Relaxed point defects in P5Ac6Te2Rb (P63/mmc)

Each is one defect in a periodic cell, named by the atoms that it adds and removes. Nearby atoms may have rearranged, and its site needn't be the most stable one. Unless it was free, the lattice is the bulk crystal's, which may come from another functional.

P in place of one Ac atom (Ac47P41Rb8Te16, charge +1, atomic moments summing to 0.5 μB), loosely relaxed in r2SCAN:
112
Lattice="9.079 0 0 4.5395 7.8626 0 0 0 54.0662" pbc="T T T"
P 8.866 0.31 0.226
P 6.968 3.59 0.233
P 8.098 2.053 1.43
Ac 4.384 2.604 1.803
Ac 11.266 6.418 1.809
Ac 6.906 6.597 1.98
P 6.967 1.401 3.236
P 4.559 5.25 3.536
P 2.429 1.233 3.686
P 9.096 5.413 3.684
Ac 0.088 0.036 5.339
Ac 2.278 3.925 5.345
Ac 6.892 3.977 5.343
Ac 4.566 0.008 5.463
P 9.111 2.634 7.123
P 4.621 2.682 7.134
P 6.866 6.582 7.141
P 11.446 6.579 7.137
Ac 2.311 1.33 8.973
Ac 6.859 1.327 8.969
Ac 4.586 5.257 8.964
Ac 9.126 5.254 8.972
Te 0.064 0.029 10.939
Te 4.589 0.024 10.926
Te 2.326 3.957 10.934
Te 6.873 3.959 10.938
Rb 4.58 2.635 13.531
Rb 9.117 2.637 13.537
Rb 6.846 6.567 13.533
Rb 11.385 6.573 13.531
Te 0.021 0.006 16.052
Te 4.561 0.006 16.051
Te 2.29 3.941 16.051
Te 6.83 3.939 16.052
Ac 2.278 1.309 18.054
Ac 6.817 1.308 18.054
Ac 4.548 5.24 18.054
Ac 9.087 5.24 18.053
P 4.55 2.623 19.844
P 9.089 2.624 19.843
P 6.82 6.553 19.844
P 11.359 6.553 19.845
Ac 0.009 0.004 21.647
Ac 4.548 0.004 21.648
Ac 2.279 3.932 21.65
Ac 6.818 3.932 21.65
P 2.278 1.311 23.441
P 6.817 1.311 23.44
P 4.547 5.246 23.438
P 9.087 5.246 23.438
Ac 4.547 2.627 25.233
Ac 9.086 2.626 25.233
Ac 6.816 6.553 25.236
Ac 11.356 6.553 25.236
P 0.007 0.006 27.024
P 4.546 0.006 27.024
P 2.276 3.933 27.027
P 6.816 3.933 27.027
Ac 2.276 1.312 28.817
Ac 6.816 1.312 28.816
Ac 4.545 5.248 28.813
Ac 9.085 5.248 28.813
P 4.547 2.628 30.612
P 9.086 2.628 30.611
P 6.815 6.555 30.615
P 11.355 6.555 30.615
Ac 0.005 0.006 32.399
Ac 4.545 0.006 32.399
Ac 2.275 3.934 32.402
Ac 6.815 3.934 32.402
P 2.276 1.315 34.212
P 6.816 1.315 34.212
P 4.546 5.248 34.21
P 9.086 5.248 34.211
Ac 4.549 2.63 35.999
Ac 9.088 2.63 35.999
Ac 6.817 6.56 35.999
Ac 11.358 6.56 36
Te 9.076 -0.001 38.007
Te 6.807 3.933 38.007
Te 11.346 3.932 38.008
Te 9.075 7.861 38.006
Rb 2.259 1.306 40.517
Rb 6.796 1.304 40.512
Rb 4.526 5.236 40.515
Rb 9.069 5.236 40.516
Te 6.793 3.92 43.129
Te 11.331 3.923 43.143
Te 9.065 7.857 43.136
Te 13.597 7.857 43.129
Ac 4.534 2.625 45.097
Ac 9.067 2.621 45.089
Ac 6.798 6.554 45.086
Ac 11.344 6.556 45.099
P 2.249 1.284 46.93
P 4.517 5.232 46.93
P 9.044 5.242 46.927
P 6.78 1.296 46.951
Ac 9.064 0 48.692
Ac 6.797 3.927 48.695
Ac 11.308 3.914 48.674
Ac 9.048 7.851 48.697
P 4.485 2.642 50.523
P 9.034 2.596 50.523
P 11.338 6.495 50.529
P 6.786 6.543 50.594
Ac 4.463 5.202 52.205
Ac 6.725 1.265 52.256
Ac 9.092 5.181 52.348
Ac 2.226 1.353 52.35
P 2.398 4.003 53.969
P 8.999 7.815 54.057

P in place of one Ac atom (Ac47P41Rb8Te16, charge -1, atomic moments summing to 0.3 μB), loosely relaxed in r2SCAN:
112
Lattice="9.079 0 0 4.5395 7.8626 0 0 0 54.0662" pbc="T T T"
P 9.056 7.824 0.014
P 8.983 0.076 0.273
Ac 4.516 2.605 1.704
Ac 11.282 6.376 1.799
Ac 6.86 6.475 1.834
P 8.853 1.509 2.011
P 7.018 1.222 3.335
P 2.274 1.242 3.541
P 4.552 5.142 3.58
P 9.069 5.327 3.694
Ac 6.898 3.902 5.277
Ac 11.325 3.896 5.292
Ac 4.606 7.802 5.29
Ac 9.101 7.816 5.338
P 4.557 2.595 7.117
P 9.088 2.554 7.139
P 6.855 6.514 7.137
P 11.379 6.534 7.149
Ac 2.296 1.281 8.921
Ac 6.824 1.283 8.922
Ac 4.561 5.205 8.901
Ac 9.106 5.201 8.922
Te 2.307 3.904 10.931
Te 6.825 3.914 10.929
Te 4.563 7.841 10.922
Te 9.101 7.831 10.936
Rb 4.56 2.605 13.473
Rb 9.096 2.608 13.47
Rb 6.823 6.536 13.476
Rb 11.369 6.536 13.474
Te 2.273 3.925 16.038
Te 6.812 3.925 16.039
Te 4.543 7.855 16.039
Te 9.082 7.854 16.039
Ac 2.262 1.3 18.041
Ac 6.801 1.3 18.041
Ac 4.531 5.231 18.041
Ac 9.071 5.231 18.041
P 4.535 2.61 19.838
P 9.075 2.609 19.838
P 6.804 6.54 19.838
P 11.344 6.54 19.838
Ac 4.538 0.001 21.644
Ac 9.077 0.002 21.644
Ac 6.808 3.931 21.646
Ac 11.347 3.931 21.646
P 2.269 1.304 23.434
P 6.808 1.304 23.435
P 4.539 5.239 23.433
P 9.078 5.239 23.433
Ac 4.54 2.625 25.234
Ac 9.08 2.625 25.233
Ac 6.81 6.553 25.237
Ac 11.349 6.552 25.236
P 4.541 0.003 27.022
P 9.079 0.003 27.022
P 2.271 3.931 27.025
P 6.811 3.93 27.024
Ac 2.273 1.31 28.814
Ac 6.812 1.31 28.815
Ac 4.543 5.245 28.812
Ac 9.082 5.245 28.812
P 4.544 2.63 30.612
P 9.084 2.63 30.612
P 6.814 6.559 30.614
P 11.353 6.559 30.614
Ac 0.006 0.004 32.402
Ac 4.546 0.004 32.402
Ac 2.276 3.933 32.403
Ac 6.815 3.933 32.403
P 2.278 1.324 34.21
P 6.817 1.324 34.209
P 4.548 5.256 34.21
P 9.087 5.256 34.21
Ac 4.552 2.634 36.007
Ac 9.091 2.633 36.007
Ac 6.822 6.566 36.007
Ac 11.361 6.566 36.007
Te 4.541 0.009 38.001
Te 9.081 0.009 38.001
Te 6.811 3.943 37.999
Te 11.35 3.942 38
Rb 2.262 1.329 40.583
Rb 6.802 1.329 40.584
Rb 4.531 5.26 40.579
Rb 9.071 5.259 40.579
Te 4.531 0.023 43.129
Te 9.068 0.022 43.121
Te 6.796 3.964 43.121
Te 11.337 3.962 43.118
Ac 4.531 2.656 45.132
Ac 9.072 2.652 45.127
Ac 6.798 6.593 45.135
Ac 11.346 6.591 45.135
P 2.256 1.367 46.9
P 6.798 1.363 46.899
P 4.528 5.269 46.921
P 9.067 5.272 46.912
Ac 9.06 0.022 48.744
Ac 6.792 3.973 48.737
Ac 11.318 3.971 48.734
Ac 4.518 0.023 48.751
P 4.502 2.641 50.503
P 9.06 2.619 50.524
P 6.799 6.615 50.498
P 11.323 6.643 50.506
Ac 4.496 5.25 52.291
Ac 2.248 1.376 52.36
Ac 6.759 1.397 52.361
Ac 9.054 5.176 52.381
P 2.363 3.958 53.966
P 6.661 4.022 53.967

Te in place of one P atom (Ac48P39Rb8Te17, charge +1), relaxed in r2SCAN:
112
Lattice="9.079 0 0 4.5395 7.8626 0 0 0 54.0662" pbc="T T T"
P 6.802 3.924 0.001
P 4.533 7.852 0.006
Ac 4.541 2.605 1.71
Ac 6.834 6.568 1.702
Ac 11.331 6.565 1.707
Ac 9.082 2.625 1.754
P 4.533 5.235 3.534
P 2.254 1.303 3.6
P 6.799 1.299 3.584
P 9.069 5.221 3.606
Ac 2.355 3.978 5.273
Ac 6.718 3.974 5.273
Ac 4.533 7.763 5.273
Ac 9.073 7.857 5.371
P 4.527 2.603 7.192
Te 9.062 2.606 7.214
P 6.808 6.546 7.195
P 11.33 6.544 7.193
Ac 4.528 5.233 8.971
Ac 2.358 1.247 9.112
Ac 6.677 1.233 9.113
Ac 9.071 5.337 9.113
Te 9.071 0.005 10.958
Te 2.278 3.932 10.983
Te 6.803 3.925 10.964
Te 9.066 7.85 11.157
Rb 9.078 2.62 13.608
Rb 6.761 6.524 13.649
Rb 11.387 6.53 13.65
Rb 4.54 2.659 13.651
Te 9.074 0.003 16.091
Te 6.809 3.924 16.091
Te 11.341 3.925 16.091
Te 9.073 7.857 16.074
Ac 2.262 1.299 18.097
Ac 6.794 1.299 18.097
Ac 4.528 5.233 18.098
Ac 9.068 5.235 18.097
P 4.528 2.612 19.86
P 9.068 2.611 19.857
P 6.798 6.542 19.86
P 11.338 6.542 19.86
Ac 6.806 3.927 21.679
Ac 11.344 3.928 21.679
Ac 9.075 7.86 21.679
Ac 13.615 7.861 21.678
P 2.264 1.304 23.448
P 6.804 1.304 23.449
P 4.534 5.236 23.448
P 9.073 5.237 23.448
Ac 4.539 2.621 25.255
Ac 9.079 2.621 25.254
Ac 6.809 6.552 25.255
Ac 11.349 6.551 25.255
P -0.001 0 27.034
P 4.539 -0.001 27.034
P 2.269 3.93 27.034
P 6.809 3.93 27.034
Ac 2.272 1.312 28.83
Ac 6.811 1.312 28.831
Ac 4.541 5.244 28.83
Ac 9.081 5.244 28.83
P 4.543 2.624 30.622
P 9.083 2.624 30.622
P 6.812 6.555 30.622
P 11.352 6.555 30.622
Ac 0.004 0.004 32.409
Ac 4.544 0.004 32.409
Ac 2.274 3.935 32.409
Ac 6.814 3.935 32.409
P 2.278 1.317 34.215
P 6.817 1.317 34.215
P 4.548 5.249 34.214
P 9.087 5.249 34.215
Ac 4.55 2.63 35.995
Ac 9.09 2.63 35.995
Ac 6.82 6.561 35.995
Ac 11.36 6.561 35.995
Te 0.002 0.001 37.992
Te 4.541 0.001 37.992
Te 2.272 3.932 37.992
Te 6.811 3.933 37.992
Rb 2.269 1.31 40.481
Rb 6.809 1.31 40.48
Rb 4.539 5.241 40.48
Rb 9.078 5.241 40.48
Te 0.002 0.001 43.082
Te 4.539 0 43.082
Te 2.27 3.932 43.082
Te 6.81 3.933 43.082
Ac 4.556 2.635 45.036
Ac 9.095 2.636 45.036
Ac 6.826 6.567 45.035
Ac 11.365 6.567 45.035
P 2.27 1.311 46.881
P 6.811 1.311 46.88
P 4.541 5.242 46.881
P 9.08 5.241 46.883
Ac 0.009 0.008 48.626
Ac 4.55 0.011 48.628
Ac 2.282 3.943 48.623
Ac 6.816 3.941 48.625
P 4.536 2.615 50.479
P 9.077 2.618 50.471
P 6.805 6.548 50.471
P 11.344 6.548 50.475
Ac 2.268 1.319 52.204
Ac 6.823 1.321 52.201
Ac 4.545 5.249 52.216
Ac 9.084 5.242 52.206
P 11.338 3.922 54.059
P 9.074 7.858 54.051

Te in place of one Rb atom (Ac48P40Rb7Te17, charge +1), relaxed in r2SCAN:
112
Lattice="9.079 0 0 4.5395 7.8626 0 0 0 54.0662" pbc="T T T"
P 4.545 0.009 0.09
P 9.081 0.013 0.095
P 6.817 3.934 0.097
P 11.349 3.936 0.097
Ac 6.82 6.569 1.849
Ac 4.547 2.639 1.851
Ac 9.092 2.638 1.856
Ac 11.36 6.565 1.853
P 2.281 1.305 3.706
P 6.798 1.309 3.701
P 4.54 5.247 3.684
P 9.077 5.259 3.702
Ac 9.082 0.011 5.441
Ac 2.283 3.947 5.441
Ac 6.812 3.944 5.444
Ac 4.55 0.014 5.451
P 9.058 2.613 7.264
P 4.537 2.658 7.318
P 6.773 6.536 7.311
P 11.379 6.53 7.322
Ac 2.258 1.321 9.021
Ac 6.803 1.308 9.026
Ac 9.077 5.233 9.022
Ac 4.521 5.236 9.098
Te 11.313 3.914 10.987
Te 9.063 7.857 10.958
Te 9.044 0.123 11.212
Te 6.892 3.841 11.22
Te 8.017 2.026 13.514
Rb 4.316 2.528 13.511
Rb 11.159 6.414 13.511
Rb 6.89 6.606 13.511
Te 9.041 0.119 15.807
Te 6.891 3.837 15.799
Te 11.312 3.91 16.032
Te 9.062 7.854 16.061
Ac 4.518 5.233 17.923
Ac 2.254 1.314 18
Ac 6.801 1.3 17.996
Ac 9.076 5.23 17.997
P 4.534 2.653 19.7
P 6.771 6.527 19.71
P 11.376 6.521 19.701
P 9.054 2.61 19.755
Ac 4.546 0.01 21.568
Ac 9.081 0.007 21.576
Ac 2.281 3.936 21.582
Ac 6.809 3.934 21.58
P 2.277 1.294 23.318
P 6.796 1.297 23.321
P 4.536 5.244 23.335
P 9.075 5.255 23.316
Ac 4.547 2.636 25.166
Ac 9.088 2.635 25.164
Ac 6.819 6.556 25.176
Ac 11.357 6.555 25.175
P 4.542 0.007 26.93
P 9.08 0.009 26.923
P 2.269 3.923 26.929
P 6.812 3.923 26.93
Ac 2.28 1.314 28.772
Ac 6.821 1.314 28.771
Ac 4.55 5.258 28.763
Ac 9.09 5.258 28.763
P 4.545 2.63 30.534
P 9.083 2.629 30.538
P 6.814 6.549 30.539
P 11.355 6.549 30.542
Ac 0.014 0.014 32.364
Ac 4.552 0.016 32.364
Ac 2.283 3.937 32.368
Ac 6.821 3.938 32.37
P 9.088 5.25 34.15
P 2.279 1.313 34.154
P 6.818 1.313 34.153
P 4.547 5.25 34.152
Ac 4.559 2.637 35.975
Ac 9.097 2.637 35.975
Ac 6.828 6.565 35.976
Ac 11.367 6.566 35.977
Te 0.007 0.004 37.965
Te 4.546 0.004 37.965
Te 2.276 3.936 37.964
Te 6.815 3.936 37.964
Rb 2.276 1.317 40.545
Rb 6.817 1.317 40.544
Rb 4.547 5.248 40.544
Rb 9.086 5.248 40.544
Te 0.009 0.012 43.126
Te 4.548 0.011 43.127
Te 2.279 3.942 43.127
Te 6.818 3.943 43.126
Ac 4.562 2.645 45.114
Ac 9.1 2.644 45.115
Ac 6.83 6.575 45.115
Ac 11.372 6.576 45.114
P 2.284 1.325 46.937
P 6.822 1.324 46.938
P 4.552 5.258 46.937
P 9.092 5.259 46.937
Ac 0.017 0.021 48.722
Ac 4.556 0.021 48.724
Ac 2.286 3.95 48.723
Ac 6.826 3.95 48.722
P 4.548 2.637 50.551
P 9.088 2.635 50.55
P 6.816 6.562 50.553
P 11.359 6.562 50.552
Ac 2.284 1.326 52.322
Ac 6.822 1.327 52.321
Ac 4.553 5.261 52.324
Ac 9.091 5.262 52.322

Te in place of one Rb atom (Ac48P40Rb7Te17, charge -1), loosely relaxed in r2SCAN:
112
Lattice="9.079 0 0 4.5395 7.8626 0 0 0 54.0662" pbc="T T T"
Ac 4.561 2.606 1.688
Ac 9.096 2.611 1.684
Ac 6.831 6.526 1.683
Ac 11.364 6.53 1.685
P 2.293 1.293 3.42
P 6.835 1.295 3.426
P 4.565 5.232 3.425
P 9.104 5.226 3.433
Ac 9.087 7.844 5.249
Ac 2.285 3.894 5.252
Ac 6.82 3.906 5.269
Ac 4.563 7.843 5.257
P 4.56 2.591 6.995
P 9.099 2.603 6.992
P 6.828 6.544 6.997
P 11.369 6.526 6.979
Ac 6.802 1.233 8.821
Ac 4.536 5.216 8.826
Ac 9.109 5.236 8.816
Ac 2.26 1.311 8.859
Te 6.832 3.889 10.681
Te 11.337 3.974 10.782
Te 4.557 7.852 10.765
Te 9.07 7.855 10.815
Rb 3.98 2.493 13.524
Te 7.414 3.26 13.517
Rb 6.726 6.687 13.527
Rb 11.366 6.846 13.526
Te 11.33 3.979 16.248
Te 9.068 7.857 16.216
Te 6.823 3.895 16.349
Te 4.549 7.854 16.264
Ac 6.796 1.238 18.214
Ac 2.256 1.314 18.175
Ac 4.528 5.219 18.208
Ac 9.103 5.238 18.22
P 4.555 2.594 20.041
P 9.095 2.603 20.04
P 6.822 6.545 20.036
P 11.366 6.529 20.054
Ac 2.278 3.895 21.788
Ac 6.82 3.906 21.77
Ac 4.56 7.844 21.786
Ac 9.083 7.842 21.786
P 2.295 1.291 23.613
P 6.83 1.292 23.606
P 4.563 5.227 23.603
P 9.102 5.227 23.605
Ac 4.562 2.606 25.349
Ac 9.095 2.602 25.344
Ac 11.37 6.527 25.349
Ac 6.824 6.522 25.351
P 2.294 3.913 27.168
P 6.84 3.914 27.171
P 4.569 7.855 27.164
P 9.106 7.853 27.16
Ac 2.297 1.287 28.922
Ac 6.831 1.285 28.92
Ac 4.563 5.228 28.912
Ac 9.105 5.232 28.917
P 4.574 2.617 30.723
P 9.111 2.615 30.72
P 6.839 6.536 30.729
P 11.384 6.537 30.73
Ac 2.299 3.913 32.486
Ac 6.841 3.913 32.488
Ac 4.57 7.856 32.482
Ac 9.108 7.854 32.479
P 2.306 1.302 34.292
P 6.843 1.301 34.292
P 4.574 5.239 34.285
P 9.115 5.241 34.286
Ac 4.576 2.621 36.058
Ac 9.116 2.621 36.057
Ac 6.846 6.546 36.06
Ac 11.386 6.546 36.06
Te 9.107 7.854 38.05
Te 2.297 3.922 38.052
Te 6.835 3.921 38.052
Te 4.566 7.853 38.05
Rb 2.291 1.307 40.533
Rb 6.831 1.306 40.533
Rb 4.561 5.237 40.533
Rb 9.101 5.236 40.534
Te 0.019 0.001 43.05
Te 4.559 0 43.054
Te 2.288 3.932 43.05
Te 6.829 3.932 43.052
Ac 4.568 2.632 45.035
Ac 9.109 2.63 45.035
Ac 6.837 6.56 45.034
Ac 11.38 6.559 45.034
P 2.298 1.314 46.806
P 6.838 1.314 46.805
P 4.568 5.25 46.808
P 9.108 5.25 46.807
Ac 0.024 0.001 48.612
Ac 4.563 0.003 48.61
Ac 2.295 3.928 48.606
Ac 6.833 3.928 48.606
P 4.569 2.624 50.371
P 9.107 2.626 50.367
P 6.839 6.549 50.366
P 11.375 6.55 50.364
Ac 2.289 1.297 52.174
Ac 6.834 1.295 52.175
Ac 4.56 5.24 52.177
Ac 9.101 5.235 52.181
P 2.299 3.921 53.927
P 6.832 3.92 53.925
P 4.567 7.857 53.936
P 9.105 7.861 53.929

Te in place of one Ac atom (Ac47P40Rb8Te17, charge +1), relaxed in r2SCAN:
112
Lattice="9.079 0 0 4.5395 7.8626 0 0 0 54.0662" pbc="T T T"
P 6.804 3.926 0.044
P 11.34 3.933 0.053
P 9.078 7.854 0.056
P 13.607 7.857 0.056
Ac 4.541 2.628 1.786
Ac 9.082 2.626 1.787
Ac 6.81 6.559 1.784
Ac 11.352 6.558 1.792
P 2.258 1.3 3.631
P 6.793 1.327 3.649
P 4.548 5.218 3.655
P 9.047 5.221 3.66
Ac 4.529 0.002 5.392
Ac 9.081 0.005 5.389
Ac 2.263 3.92 5.392
Ac 6.802 3.926 5.366
P 4.466 2.57 7.238
P 9.112 2.564 7.227
P 11.326 6.533 7.21
P 6.782 6.617 7.234
Te 2.242 1.268 8.781
Ac 6.792 1.299 8.967
Ac 4.516 5.222 8.979
Ac 9.085 5.233 9.008
Te 0.194 0.113 10.752
Te 4.345 0.136 10.784
Te 2.288 3.699 10.802
Te 6.807 3.93 10.955
Rb 11.347 6.546 13.518
Rb 4.54 2.621 13.571
Rb 9.089 2.611 13.561
Rb 6.807 6.566 13.559
Te 6.809 3.931 16.03
Te 11.342 3.937 16.022
Te 9.082 7.852 16.02
Te 13.605 7.853 16.017
Ac 2.259 1.301 18.056
Ac 6.799 1.304 18.059
Ac 4.531 5.231 18.058
Ac 9.068 5.232 18.06
P 4.526 2.609 19.816
P 9.069 2.608 19.818
P 6.797 6.542 19.819
P 11.338 6.541 19.822
Ac 2.268 3.928 21.658
Ac 6.807 3.928 21.659
Ac 9.077 7.861 21.657
Ac 13.616 7.861 21.656
P 2.263 1.303 23.425
P 6.803 1.303 23.424
P 4.534 5.234 23.422
P 9.073 5.235 23.421
Ac 4.54 2.622 25.244
Ac 9.08 2.622 25.245
Ac 6.81 6.552 25.246
Ac 11.35 6.552 25.246
P 2.268 3.928 27.019
P 6.808 3.928 27.02
P 4.538 7.86 27.017
P 9.077 7.86 27.018
Ac 2.273 1.312 28.828
Ac 6.812 1.312 28.828
Ac 4.543 5.245 28.827
Ac 9.082 5.245 28.826
P 4.542 2.622 30.612
P 9.081 2.622 30.613
P 6.811 6.552 30.613
P 11.351 6.553 30.613
Ac 0.005 0.005 32.411
Ac 4.545 0.005 32.411
Ac 2.276 3.936 32.412
Ac 6.815 3.935 32.413
P 2.277 1.316 34.214
P 6.816 1.315 34.214
P 4.547 5.247 34.213
P 9.086 5.247 34.213
Ac 4.552 2.632 36.007
Ac 9.092 2.632 36.007
Ac 6.822 6.563 36.007
Ac 11.362 6.563 36.007
Te 0.004 0.004 38.011
Te 4.544 0.004 38.011
Te 2.273 3.935 38.011
Te 6.813 3.935 38.011
Rb 2.269 1.31 40.506
Rb 6.809 1.31 40.505
Rb 4.539 5.241 40.506
Rb 9.078 5.241 40.506
Te 0.002 0.001 43.126
Te 4.542 0.001 43.126
Te 2.271 3.934 43.125
Te 6.81 3.933 43.125
Ac 4.555 2.637 45.084
Ac 9.095 2.636 45.084
Ac 6.825 6.567 45.083
Ac 11.365 6.566 45.084
P 2.272 1.312 46.919
P 6.81 1.313 46.92
P 4.542 5.244 46.922
P 9.08 5.245 46.922
Ac 0.008 0.012 48.677
Ac 4.548 0.011 48.678
Ac 2.277 3.941 48.675
Ac 6.819 3.941 48.676
P 4.535 2.62 50.521
P 9.078 2.619 50.522
P 6.805 6.552 50.519
P 11.347 6.55 50.516
Ac 2.276 1.319 52.266
Ac 6.813 1.319 52.265
Ac 4.545 5.251 52.27
Ac 9.085 5.252 52.269

Te in place of one Ac atom (Ac47P40Rb8Te17, charge -1), relaxed in r2SCAN:
112
Lattice="9.079 0 0 4.5395 7.8626 0 0 0 54.0662" pbc="T T T"
P 9.083 0.023 0.003
Ac 4.53 2.625 1.783
Ac 9.069 2.575 1.872
Ac 6.806 6.615 1.858
Ac 11.321 6.621 1.855
P 2.358 1.377 3.457
P 6.713 1.403 3.453
P 4.511 5.214 3.638
P 9.071 5.214 3.579
Ac 9.076 7.833 5.3
Ac 2.201 3.771 5.4
Ac 6.874 3.808 5.4
Te 4.506 6.667 5.806
P 11.187 6.473 7.124
P 4.532 2.541 7.169
P 7.029 6.488 7.161
P 9.067 2.675 7.304
Ac 2.257 1.247 8.891
Ac 6.829 1.245 8.882
Ac 4.556 5.15 8.853
Ac 9.089 5.147 9.053
Te 4.539 7.77 10.898
Te 4.539 0.001 10.98
Te 2.351 3.867 10.962
Te 6.775 3.858 10.962
Rb 9.094 2.568 13.406
Rb 6.803 6.518 13.42
Rb 11.349 6.523 13.423
Rb 4.549 2.589 13.47
Te 4.53 7.847 16.049
Te 6.809 3.919 16.056
Te 11.335 3.92 16.055
Te 9.07 7.845 16.059
Ac 2.246 1.288 18.024
Ac 6.788 1.288 18.024
Ac 4.518 5.219 18.023
Ac 9.057 5.22 18.03
P 4.527 2.608 19.844
P 9.066 2.608 19.848
P 6.794 6.541 19.846
P 11.338 6.541 19.846
Ac 6.795 3.922 21.629
Ac 11.336 3.922 21.629
Ac 9.065 7.853 21.629
Ac 13.605 7.853 21.63
P 2.262 1.307 23.436
P 6.801 1.307 23.436
P 4.531 5.237 23.438
P 9.071 5.237 23.436
Ac 4.531 2.619 25.227
Ac 9.071 2.619 25.226
Ac 6.801 6.551 25.226
Ac 11.341 6.551 25.226
P 4.535 0.001 27.025
P 9.074 0.002 27.024
P 6.805 3.934 27.024
P 11.344 3.934 27.023
Ac 2.267 1.316 28.819
Ac 6.806 1.316 28.819
Ac 4.536 5.246 28.82
Ac 9.076 5.246 28.82
P 4.538 2.629 30.611
P 9.077 2.629 30.611
P 6.808 6.561 30.61
P 11.347 6.561 30.61
Ac 4.543 0.012 32.414
Ac 9.082 0.012 32.414
Ac 6.813 3.944 32.414
Ac 11.352 3.944 32.414
P 2.274 1.325 34.2
P 6.814 1.325 34.2
P 4.544 5.256 34.2
P 9.083 5.256 34.2
Ac 4.553 2.644 36.02
Ac 9.093 2.644 36.02
Ac 6.823 6.575 36.02
Ac 11.362 6.575 36.02
Te 4.541 0.014 37.994
Te 9.081 0.014 37.994
Te 6.811 3.945 37.994
Te 11.351 3.945 37.994
Rb 2.277 1.34 40.596
Rb 6.816 1.34 40.596
Rb 4.547 5.269 40.594
Rb 9.087 5.269 40.595
Te 4.553 0.04 43.091
Te 9.091 0.041 43.092
Te 6.823 3.974 43.086
Te 11.361 3.974 43.087
Ac 4.558 2.67 45.113
Ac 9.097 2.67 45.113
Ac 6.828 6.599 45.113
Ac 11.366 6.599 45.113
P 2.289 1.37 46.859
P 6.829 1.37 46.861
P 4.56 5.294 46.87
P 9.099 5.294 46.871
Ac 4.545 0.041 48.717
Ac 9.085 0.04 48.716
Ac 6.813 3.976 48.714
Ac 11.354 3.975 48.715
P 11.357 6.617 50.449
P 4.55 2.668 50.471
P 9.089 2.669 50.47
P 6.818 6.62 50.452
Ac 2.257 1.351 52.308
Ac 6.81 1.353 52.31
Ac 4.538 5.277 52.317
Ac 9.079 5.277 52.328
P 6.815 4.007 54.027
P 11.35 4.025 54.046
P 4.529 0.032 54.052

Rb in place of one P atom (Ac48P39Rb9Te16, charge +2, atomic moments summing to 0.8 μB), relaxed in r2SCAN:
112
Lattice="9.079 0 0 4.5395 7.8626 0 0 0 54.0662" pbc="T T T"
Rb 0.068 0.048 0.027
P 6.809 3.926 0.008
P 11.325 3.895 -0.002
P 9.046 7.857 -0.002
Ac 4.538 2.622 1.761
Ac 11.167 6.448 1.938
Ac 9.087 2.865 2.001
Ac 7.017 6.445 1.991
P 2.23 1.286 3.524
P 6.855 1.283 3.508
P 4.542 5.283 3.516
P 9.095 5.258 3.706
Ac 13.611 7.861 5.385
Ac 4.536 0.047 5.478
Ac 2.306 3.913 5.479
Ac 6.762 3.909 5.487
P 9.078 2.629 7.149
P 4.538 2.621 7.182
P 6.816 6.547 7.152
P 11.349 6.553 7.169
Ac 2.235 1.292 9.046
Ac 6.808 1.295 9.044
Ac 4.524 5.248 9.045
Ac 9.068 5.238 9.017
Te 4.537 0.006 10.963
Te 9.077 0.001 10.995
Te 6.816 3.937 10.966
Te 11.348 3.931 10.964
Rb 4.546 2.628 13.605
Rb 9.083 2.633 13.613
Rb 6.82 6.552 13.614
Rb 11.344 6.551 13.614
Te 0.001 0.001 16.069
Te 4.543 0.005 16.073
Te 2.274 3.934 16.072
Te 6.81 3.933 16.071
Ac 2.262 1.307 18.077
Ac 6.803 1.307 18.078
Ac 4.533 5.235 18.08
Ac 9.072 5.235 18.079
P 6.806 6.552 19.85
P 11.346 6.552 19.85
P 4.536 2.616 19.853
P 9.076 2.616 19.853
Ac 6.808 3.934 21.66
Ac 11.347 3.934 21.66
Ac 4.539 7.859 21.665
Ac 9.078 7.859 21.664
P 2.269 1.314 23.44
P 6.809 1.313 23.44
P 4.538 5.237 23.445
P 9.078 5.238 23.445
Ac 4.54 2.616 25.243
Ac 9.079 2.616 25.243
Ac 6.809 6.556 25.236
Ac 11.349 6.556 25.237
P 6.809 3.935 27.025
P 11.349 3.934 27.025
P 4.539 7.858 27.031
P 9.078 7.858 27.031
Ac 2.27 1.315 28.814
Ac 6.81 1.314 28.814
Ac 4.54 5.237 28.821
Ac 9.08 5.237 28.821
P 4.54 2.616 30.617
P 9.079 2.616 30.617
P 6.81 6.555 30.611
P 11.349 6.555 30.612
Ac 2.272 3.935 32.394
Ac 6.811 3.935 32.395
Ac 4.541 7.86 32.4
Ac 9.081 7.86 32.4
P 2.273 1.314 34.206
P 6.812 1.314 34.206
P 4.542 5.241 34.21
P 9.082 5.241 34.21
Ac 4.546 2.624 35.983
Ac 9.086 2.623 35.983
Ac 6.816 6.559 35.981
Ac 11.356 6.559 35.981
Te 6.806 3.928 37.987
Te 11.344 3.929 37.987
Te 4.537 7.858 37.991
Te 9.076 7.857 37.989
Rb 2.275 1.309 40.452
Rb 6.801 1.308 40.452
Rb 4.538 5.23 40.452
Rb 9.074 5.235 40.458
Te 2.27 3.93 43.099
Te 6.808 3.925 43.099
Te 4.543 7.86 43.072
Te 9.082 7.854 43.1
Ac 4.554 2.624 45.046
Ac 9.097 2.614 45.022
Ac 6.814 6.565 45.022
Ac 11.385 6.568 45.018
P 2.273 1.308 46.903
P 6.803 1.312 46.909
P 4.541 5.23 46.912
P 9.085 5.241 46.89
Ac 11.319 3.947 48.587
Ac 6.859 3.951 48.583
Ac 9.087 7.818 48.587
Ac 4.544 7.859 48.68
P 4.546 2.616 50.375
P 9.067 2.572 50.547
P 11.384 6.569 50.542
P 6.757 6.568 50.551
Ac 2.472 1.419 52.093
Ac 6.611 1.39 52.099
Ac 4.516 5.018 52.095
Ac 9.069 5.23 52.306
